Relaxed structures from a DFT study of a free-standing 1.85 nm thick (100) film of Ag (Fm-3m); 9 atomic layers

They can include metastable forms, forms that only their symmetry keeps from distorting, and reference structures, such as a clean host or a free molecule. Many lattices were held, and may come from another functional.

A film (9 Ag atoms), relaxed in PBEsol:
9
Lattice="2.9027 0 0 0 2.9027 0 0 0 31.4" pbc="T T F"
Ag 0 0 7.754
Ag 1.451 1.451 9.704
Ag 0 0 11.702
Ag 1.451 1.451 13.705
Ag 0 0 15.7
Ag 1.451 1.451 17.695
Ag 0 0 19.698
Ag 1.451 1.451 21.696
Ag 0 0 23.646

A film (9 Ag atoms), relaxed in r2SCAN:
9
Lattice="2.9027 0 0 0 2.9027 0 0 0 31.4" pbc="T T F"
Ag 0 0 7.507
Ag 1.451 1.451 9.516
Ag 0 0 11.578
Ag 1.451 1.451 13.641
Ag 0 0 15.7
Ag 1.451 1.451 17.759
Ag 0 0 19.822
Ag 1.451 1.451 21.884
Ag 0 0 23.893
